Relaxed structures: Al0.75Ga0.25N/Al0.5625Ga0.4375N on Al0.75Ga0.25N(0001)

Each layer is strained to the substrate's lattice, and an alloy is one quasirandom cell.

A superlattice of the two layers (Al33Ga15N48), relaxed in r2SCAN:
96
Lattice="6.244 0 0 -3.122 5.4075 0 0 0 30.3397" pbc="T T T"
N 1.563 0.906 0.632
N 0.001 3.599 0.647
N 3.122 3.597 0.64
N 4.682 0.905 0.692
Al 0.007 1.8 1.247
Al -1.563 4.509 1.225
Al 1.564 4.5 1.24
Al 3.115 1.803 1.254
N 0.006 1.76 3.135
N -1.595 4.529 3.119
N 1.596 4.522 3.133
N 3.118 1.8 3.154
Al 4.683 0.901 3.74
Ga -0.003 3.605 3.748
Al 3.127 3.604 3.739
Al 1.562 0.897 3.754
N 4.685 0.936 5.639
N 3.16 3.587 5.632
N 1.562 0.896 5.662
N -0.033 3.587 5.694
Al 3.123 1.804 6.247
Al 0.002 1.797 6.26
Al -1.566 4.506 6.272
Ga 1.57 4.505 6.278
N 3.122 1.844 8.141
N 0 1.84 8.152
N -1.563 4.467 8.175
N 1.563 4.468 8.235
Ga 1.564 0.903 8.799
Ga 4.681 0.911 8.809
Al -0.006 3.602 8.803
Al 3.128 3.601 8.805
N -0.003 3.602 10.712
N 3.125 3.599 10.708
N 1.563 0.903 10.756
N 4.68 0.905 10.763
Al 0 1.804 11.323
Al 3.121 1.807 11.333
Al -1.564 4.503 11.315
Al 1.563 4.502 11.31
N -0.001 1.762 13.211
N 3.121 1.802 13.23
N -1.596 4.526 13.208
N 1.595 4.526 13.208
Al 1.56 0.903 13.826
Al 4.682 0.903 13.827
Ga -0.002 3.603 13.828
Al 3.122 3.602 13.817
N 1.559 0.938 15.728
N 4.683 0.94 15.736
N 3.123 3.566 15.705
N -0.003 3.567 15.77
Al 3.118 1.803 16.346
Al 0.002 1.794 16.363
Ga -1.571 4.509 16.375
Ga 1.569 4.506 16.367
N 3.086 1.827 18.249
N 0.034 1.82 18.265
N -1.566 4.505 18.338
N 1.565 4.467 18.321
Al 1.564 0.906 18.887
Ga 4.677 0.909 18.897
Al -0.002 3.601 18.898
Al 3.123 3.597 18.911
N 1.598 0.886 20.78
N 4.649 0.888 20.848
N -0.001 3.641 20.796
N 3.124 3.6 20.818
Ga 0.01 1.802 21.429
Al 3.114 1.804 21.424
Al -1.561 4.512 21.406
Al 1.562 4.501 21.41
N 3.083 1.783 23.32
N 1.56 4.508 23.303
N -1.562 4.553 23.312
N 0.035 1.783 23.378
Al 1.567 0.9 23.98
Ga 4.675 0.903 23.985
Ga -0.005 3.613 23.975
Ga 3.125 3.605 23.964
N 1.564 0.938 25.889
N -0.003 3.571 25.927
N 3.125 3.568 25.919
N 4.681 0.94 25.955
Al 0.009 1.8 26.533
Al 3.113 1.8 26.536
Ga -1.562 4.515 26.557
Ga 1.562 4.504 26.555
N 0.039 1.822 28.436
N 3.084 1.823 28.436
N -1.561 4.508 28.523
N 1.561 4.467 28.507
Al 1.562 0.909 29.075
Ga 4.682 0.912 29.077
Al 0 3.597 29.086
Al 3.123 3.596 29.085

A superlattice of the two layers (Al33Ga15N48), relaxed in r2SCAN:
96
Lattice="6.244 0 0 -3.122 5.4075 0 0 0 30.3397" pbc="T T T"
N 3.119 1.8 0.627
N -1.595 4.531 0.591
N 1.597 4.524 0.606
N 0.006 1.762 0.666
Al 1.569 0.895 1.243
Al 4.678 0.898 1.229
Ga -0.003 3.614 1.235
Al 3.127 3.605 1.216
N 4.682 0.935 3.127
N 3.161 3.588 3.113
N 1.565 0.894 3.15
N -0.033 3.591 3.181
Al 0.002 1.797 3.74
Al 3.124 1.806 3.734
Al -1.566 4.505 3.761
Ga 1.571 4.505 3.765
N 0 1.841 5.635
N 3.123 1.846 5.628
N -1.564 4.467 5.663
N 1.564 4.468 5.721
Ga 1.564 0.904 6.284
Ga 4.681 0.911 6.295
Al -0.006 3.602 6.289
Al 3.128 3.601 6.294
N 1.564 0.904 8.241
N -0.002 3.602 8.197
N 3.125 3.599 8.194
N 4.68 0.906 8.251
Al 0.001 1.805 8.811
Al 3.121 1.808 8.822
Al -1.563 4.503 8.796
Al 1.563 4.501 8.796
N 0.002 1.764 10.698
N 3.12 1.803 10.719
N -1.596 4.527 10.687
N 1.595 4.523 10.695
Al 1.561 0.899 11.313
Al 4.683 0.903 11.307
Ga -0.004 3.605 11.315
Al 3.126 3.604 11.306
N 1.56 0.898 13.22
N 4.684 0.94 13.206
N 3.161 3.588 13.197
N -0.036 3.587 13.261
Al 0.003 1.796 13.83
Al 3.119 1.805 13.813
Al -1.568 4.51 13.836
Ga 1.57 4.506 13.836
N 0.033 1.82 15.725
N 3.086 1.827 15.709
N -1.567 4.506 15.74
N 1.565 4.468 15.782
Al 1.564 0.9 16.331
Al -0.009 3.604 16.343
Ga 4.677 0.911 16.355
Al 3.129 3.601 16.358
N 1.597 0.882 18.226
N -0.006 3.642 18.242
N 4.648 0.888 18.302
N 3.126 3.601 18.265
Ga 0.01 1.803 18.876
Al 3.111 1.804 18.87
Al -1.562 4.512 18.858
Al 1.56 4.5 18.855
N 1.558 4.507 20.748
N 0.034 1.782 20.826
N 3.081 1.781 20.766
N -1.563 4.551 20.762
Al 1.565 0.899 21.43
Ga 4.673 0.902 21.43
Ga -0.006 3.612 21.423
Ga 3.123 3.604 21.41
N 1.563 0.937 23.339
N 4.681 0.938 23.402
N -0.004 3.569 23.375
N 3.125 3.566 23.364
Al 0.008 1.798 23.984
Al 3.113 1.8 23.984
Ga -1.563 4.512 24.002
Ga 1.563 4.502 24.001
N 0.038 1.821 25.892
N 3.084 1.824 25.883
N -1.563 4.505 25.969
N 1.564 4.464 25.954
Al 1.565 0.906 26.522
Ga 4.679 0.908 26.524
Al 0 3.6 26.534
Al 3.123 3.595 26.539
N 1.601 0.885 28.416
N 0.002 3.639 28.432
N 3.123 3.597 28.445
N 4.648 0.885 28.476
Al -1.563 4.508 29.033
Al 1.566 4.5 29.047
Ga 0.01 1.799 29.06
Al 3.117 1.804 29.062
